Relaxed structures: Fm-3m Xe(111) on R-3m Sr3V2O8(0001)

7 cells of Xe(111) on 4 of Sr3V2O8(0001), with [3-1-2] along [1-210]; the film is strained by −2.6% and −2.6% in the plane and +1.5% along its normal. The learned potential PET-MAD placed the film on the substrate, for up to three pairs of terminations. DFT then relaxed up to 6 Å on each side of the interface, with the rest of the substrate held and the rest of the film rigid, and the same atoms of each slab alone.

The interface (O96Sr36V24Xe42), relaxed in r2SCAN+rVV10:
198
Lattice="11.1574 0 0 -5.5787 9.6626 0 0 0 53.76" pbc="T T F"
Sr 5.482 0.011 7.092
Sr 11.061 0.011 7.092
Sr 2.693 4.842 7.092
Sr 8.271 4.842 7.092
O 2.416 0.122 7.334
O 7.995 0.122 7.334
O -0.373 4.954 7.334
O 5.205 4.954 7.334
O 4.235 2.178 7.522
O 9.813 2.178 7.522
O 1.446 7.01 7.522
O 7.024 7.01 7.522
O 1.511 2.726 7.722
O 7.09 2.726 7.722
O -1.278 7.558 7.722
O 4.301 7.558 7.722
V 2.739 1.606 8.105
V 8.318 1.606 8.105
V -0.05 6.438 8.105
V 5.528 6.438 8.105
O -2.598 4.674 9.372
O 2.981 4.674 9.372
O -5.387 9.505 9.372
O 0.191 9.505 9.372
Sr -0.165 3.414 9.51
Sr 5.414 3.414 9.51
Sr -2.954 8.245 9.51
Sr 2.624 8.245 9.51
O 2.885 1.289 9.778
O 8.463 1.289 9.778
O 0.095 6.12 9.778
O 5.674 6.12 9.778
V 5.573 0.002 11.05
V 11.152 0.002 11.05
V 2.783 4.833 11.05
V 8.362 4.833 11.05
O -0.07 1.635 11.545
O 5.508 1.635 11.545
O -2.86 6.466 11.545
O 2.719 6.466 11.545
O 1.397 3.992 11.582
O 6.976 3.992 11.582
O -1.392 8.823 11.582
O 4.187 8.823 11.582
O -1.423 4.078 11.717
O 4.156 4.078 11.717
O -4.212 8.909 11.717
O 1.367 8.909 11.717
Sr 2.789 1.61 12.19
Sr 8.368 1.61 12.19
Sr 0 6.442 12.19
Sr 5.579 6.442 12.19
Sr 0 3.221 13.61
Sr 5.579 3.221 13.61
Sr -2.789 8.052 13.61
Sr 2.789 8.052 13.61
O 1.395 0.806 14.208
O 4.183 0.806 14.208
O 6.974 0.806 14.208
O 9.762 0.806 14.208
O 2.789 3.22 14.208
O 8.368 3.22 14.208
O -1.394 5.637 14.208
O 1.394 5.637 14.208
O 4.185 5.637 14.208
O 6.973 5.637 14.208
O 0 8.051 14.208
O 5.579 8.051 14.208
V 0 0 14.793
V 5.579 0 14.793
V -2.789 4.831 14.793
V 2.789 4.831 14.793
O 0 3.221 16.02
O 5.579 3.221 16.02
O -2.789 8.052 16.02
O 2.789 8.052 16.02
Sr 2.789 1.61 16.256
Sr 8.368 1.61 16.256
Sr 0 6.442 16.256
Sr 5.579 6.442 16.256
O 0 0 16.492
O 5.579 0 16.492
O -2.789 4.831 16.492
O 2.789 4.831 16.492
V 0 3.221 17.719
V 5.579 3.221 17.719
V -2.789 8.052 17.719
V 2.789 8.052 17.719
O 2.789 0.001 18.303
O 8.368 0.001 18.303
O -1.396 2.415 18.303
O 1.395 2.415 18.303
O 4.183 2.415 18.303
O 6.974 2.415 18.303
O 0 4.832 18.303
O 5.579 4.832 18.303
O -4.185 7.247 18.303
O -1.394 7.247 18.303
O 1.394 7.247 18.303
O 4.185 7.247 18.303
Sr 0 0 18.901
Sr 5.579 0 18.901
Sr -2.789 4.831 18.901
Sr 2.789 4.831 18.901
Sr 2.789 1.61 20.322
Sr 8.368 1.61 20.322
Sr 0 6.442 20.322
Sr 5.579 6.442 20.322
O 4.296 4.035 20.77
O -1.288 4.057 20.769
O -1.514 8.887 20.837
O 4.068 8.876 20.826
O 7.094 3.949 20.929
O -2.842 6.418 20.91
O 2.758 6.401 20.935
O 0.047 1.6 21.01
O 5.656 1.589 21.019
O 1.506 3.949 20.951
O -4.287 8.798 20.957
O 1.288 8.76 20.958
V 0.039 3.246 21.467
V 5.637 3.24 21.462
V -2.852 8.033 21.47
V 2.737 8.023 21.475
O -0.211 6.586 22.725
O 5.421 6.626 22.709
O 3.127 1.637 22.79
O 8.672 1.559 22.773
Sr 3.064 4.691 22.977
Sr -2.529 4.764 22.957
Sr -0.305 9.555 23.029
Sr 5.275 9.583 23.021
O -0.158 3.521 23.128
O 5.478 3.545 23.123
O -2.722 8.043 23.162
O 2.877 8.07 23.168
V 8.266 1.543 24.439
V 0.084 6.445 24.393
V 5.66 6.482 24.38
V 2.728 1.564 24.462
O 6.603 1.25 24.694
O 1.049 1.305 24.679
O 1.461 5.517 24.791
O 7.046 5.576 24.819
O 8.583 3.106 25.071
O -1.268 5.702 25.145
O 4.307 5.717 25.097
O 0.31 7.987 25.068
O 5.845 8.022 25.072
O 3.651 0.337 25.201
O 9.246 0.394 25.23
O 3.131 3.074 25.154
Sr -0.027 3.366 25.418
Sr 5.689 3.415 25.408
Sr -2.78 7.752 25.467
Sr 2.821 7.759 25.458
Xe 0.826 0.693 28.133
Xe 1.731 4.928 28.338
Xe 8.838 3.586 28.52
Xe 5.655 6.29 28.471
Xe 4.758 2.034 28.569
Xe -1.415 7.645 28.749
Xe 2.448 9.175 28.719
Xe 2.439 2.621 32.083
Xe 6.446 4.014 32.15
Xe 3.224 6.745 32.143
Xe -3.964 8.158 32.129
Xe 9.63 1.247 32.162
Xe -0.728 5.365 32.177
Xe 0.034 9.537 32.243
Xe 3.242 0.315 35.723
Xe 7.227 1.695 35.723
Xe 0.054 3.075 35.723
Xe 4.039 4.456 35.723
Xe -3.133 5.836 35.723
Xe 0.851 7.217 35.723
Xe 4.836 8.597 35.723
Xe 0.851 0.775 39.31
Xe 4.836 2.155 39.31
Xe 8.821 3.535 39.31
Xe 1.648 4.916 39.31
Xe 5.633 6.296 39.31
Xe -1.54 7.677 39.31
Xe 2.445 9.057 39.31
Xe 9.584 1.23 42.925
Xe 2.412 2.611 42.925
Xe 6.396 3.991 42.925
Xe -0.776 5.371 42.925
Xe 3.208 6.752 42.925
Xe -3.964 8.132 42.925
Xe 0.021 9.512 42.925
Xe 3.264 0.289 46.546
Xe 7.249 1.669 46.546
Xe 0.076 3.05 46.546
Xe 4.061 4.43 46.546
Xe -3.111 5.81 46.546
Xe 0.873 7.191 46.546
Xe 4.858 8.571 46.546

The strained slab of Fm-3m Xe(111) alone (Xe42), relaxed in r2SCAN+rVV10:
42
Lattice="11.1574 0 0 -5.5787 9.6626 0 0 0 32" pbc="T T F"
Xe 0.836 0.77 6.96
Xe 4.821 2.148 6.969
Xe 8.805 3.53 6.966
Xe 1.634 4.91 6.973
Xe 5.616 6.291 6.959
Xe -1.554 7.671 6.959
Xe 2.431 9.052 6.976
Xe 9.607 1.252 10.595
Xe 2.433 2.63 10.595
Xe 6.419 4.012 10.593
Xe -0.755 5.393 10.591
Xe 3.231 6.772 10.595
Xe -3.942 8.152 10.584
Xe 0.043 9.533 10.592
Xe 3.248 0.326 14.218
Xe 7.233 1.706 14.218
Xe 0.061 3.086 14.218
Xe 4.045 4.467 14.218
Xe -3.127 5.847 14.218
Xe 0.858 7.228 14.218
Xe 4.842 8.608 14.218
Xe 0.858 0.786 17.806
Xe 4.842 2.166 17.806
Xe 8.827 3.546 17.806
Xe 1.655 4.927 17.806
Xe 5.639 6.307 17.806
Xe -1.533 7.688 17.806
Xe 2.451 9.068 17.806
Xe 9.59 1.241 21.42
Xe 2.418 2.622 21.42
Xe 6.402 4.002 21.42
Xe -0.77 5.382 21.42
Xe 3.215 6.763 21.42
Xe -3.958 8.143 21.42
Xe 0.027 9.523 21.42
Xe 3.271 0.3 25.041
Xe 7.255 1.68 25.041
Xe 0.083 3.061 25.041
Xe 4.067 4.441 25.041
Xe -3.105 5.821 25.041
Xe 0.88 7.202 25.041
Xe 4.864 8.582 25.041
